Relaxed structures: Au(001) on BaF2(110) (fluorite structure)

The metal film is strained to fit the substrate, and the learned potential PET-MAD placed it. DFT then relaxed the substrate's upper half and the film's two nearest planes, with the rest of the film rigid.

The interface (40 Au, 12 Ba and 24 F atoms), relaxed in r2SCAN+rVV10:
76
Lattice="0 6.1615 0 -13.0705 0 0 0 0 26.9502" pbc="T T F"
Ba -8.714 0 5.547
Ba -4.357 0 5.547
Ba -0.001 0 5.547
F -10.891 1.425 5.513
F -6.535 1.425 5.513
F -2.178 1.425 5.513
F -10.89 4.732 5.5
F -6.533 4.732 5.5
F -2.176 4.732 5.5
F -8.714 1.54 7.596
F -4.357 1.54 7.596
F 0 1.54 7.596
Ba -10.892 3.081 7.596
Ba -6.535 3.081 7.596
Ba -2.178 3.081 7.596
F -8.714 4.621 7.596
F -4.357 4.621 7.596
F 0 4.621 7.596
F -10.885 1.542 9.82
F -6.537 1.543 9.821
F -2.182 1.537 9.817
F -10.895 4.624 9.817
F -6.52 4.627 9.821
F -2.186 4.62 9.824
Ba -8.715 0.005 9.887
Ba -4.355 0.002 9.896
Ba -13.068 6.16 9.884
Ba -10.893 3.085 11.883
Ba -6.539 3.088 11.876
Ba -2.169 3.075 11.878
F -13.059 1.617 11.968
F -8.712 1.623 12.035
F -4.372 1.621 11.992
F -8.713 4.547 11.957
F -0.008 4.54 12.003
F -4.333 4.566 12.076
Au -5.157 1.042 15.024
Au -9.075 2.26 15.043
Au -3.857 4.734 14.994
Au -7.764 5.963 15.035
Au -1.241 5.966 15.041
Au -11.702 1.034 15.054
Au -2.551 2.26 15.144
Au -12.999 3.508 15.057
Au -10.374 4.741 15.084
Au -6.463 3.506 15.171
Au -9.733 0.427 17.172
Au -3.207 0.4 17.171
Au -7.128 1.636 17.181
Au -0.579 1.649 17.183
Au -11.041 2.882 17.168
Au -4.498 2.887 17.189
Au -8.432 4.121 17.188
Au -1.883 4.13 17.173
Au -12.345 5.351 17.175
Au -5.796 5.368 17.177
Au -11.689 1.037 19.287
Au -5.153 1.037 19.287
Au -9.075 2.27 19.287
Au -2.539 2.27 19.287
Au -12.996 3.502 19.287
Au -6.46 3.502 19.287
Au -10.382 4.734 19.287
Au -3.846 4.734 19.287
Au -7.768 5.966 19.287
Au -1.232 5.966 19.287
Au -9.728 0.421 21.337
Au -3.193 0.421 21.337
Au -7.114 1.653 21.337
Au -0.579 1.653 21.337
Au -11.035 2.886 21.337
Au -4.5 2.886 21.337
Au -8.421 4.118 21.337
Au -1.886 4.118 21.337
Au -12.342 5.35 21.337
Au -5.807 5.35 21.337

The substrate's slab alone (12 Ba and 24 F atoms), relaxed in r2SCAN+rVV10:
36
Lattice="0 6.1615 0 -13.0705 0 0 0 0 26.9502" pbc="T T F"
Ba -8.714 0 5.547
Ba -4.357 0 5.547
Ba -0.001 0 5.547
F -10.891 1.425 5.513
F -6.535 1.425 5.513
F -2.178 1.425 5.513
F -10.89 4.732 5.5
F -6.533 4.732 5.5
F -2.176 4.732 5.5
F -8.714 1.54 7.596
F -4.357 1.54 7.596
F 0 1.54 7.596
Ba -10.892 3.081 7.596
Ba -6.535 3.081 7.596
Ba -2.178 3.081 7.596
F -8.714 4.621 7.596
F -4.357 4.621 7.596
F 0 4.621 7.596
F -10.89 1.545 9.793
F -6.534 1.545 9.793
F -2.177 1.545 9.793
F -10.89 4.618 9.793
F -6.534 4.618 9.793
F -2.177 4.618 9.793
Ba -13.069 0.001 9.851
Ba -8.712 0.001 9.851
Ba -4.355 0.001 9.851
Ba -10.89 3.082 11.843
Ba -6.533 3.082 11.843
Ba -2.176 3.082 11.843
F -13.068 1.646 11.905
F -8.711 1.646 11.905
F -4.354 1.646 11.905
F -13.068 4.519 11.905
F -8.711 4.519 11.905
F -4.354 4.519 11.905

The strained film alone (40 Au atoms), relaxed in r2SCAN+rVV10:
40
Lattice="0 6.1615 0 -13.0705 0 0 0 0 26.9502" pbc="T T F"
Au -11.732 1.044 13.99
Au -5.197 1.044 13.99
Au -9.118 2.277 13.99
Au -2.583 2.277 13.99
Au -13.04 3.509 13.99
Au -6.504 3.509 13.99
Au -10.425 4.741 13.99
Au -3.89 4.741 13.99
Au -7.811 5.974 13.99
Au -1.276 5.973 13.99
Au -9.771 0.43 16.093
Au -3.235 0.43 16.093
Au -7.156 1.662 16.093
Au -0.621 1.662 16.093
Au -11.078 2.895 16.093
Au -4.542 2.895 16.093
Au -8.463 4.127 16.093
Au -1.928 4.127 16.093
Au -12.385 5.359 16.093
Au -5.849 5.359 16.093
Au -11.727 1.051 18.196
Au -5.191 1.051 18.196
Au -9.113 2.284 18.196
Au -2.577 2.284 18.196
Au -13.034 3.516 18.196
Au -6.499 3.516 18.196
Au -10.42 4.748 18.196
Au -3.884 4.748 18.196
Au -7.806 5.981 18.196
Au -1.27 5.981 18.196
Au -9.766 0.435 20.246
Au -3.231 0.435 20.246
Au -7.152 1.667 20.246
Au -0.617 1.667 20.246
Au -11.073 2.9 20.246
Au -4.538 2.9 20.246
Au -8.459 4.132 20.246
Au -1.924 4.132 20.246
Au -12.38 5.364 20.246
Au -5.845 5.364 20.246
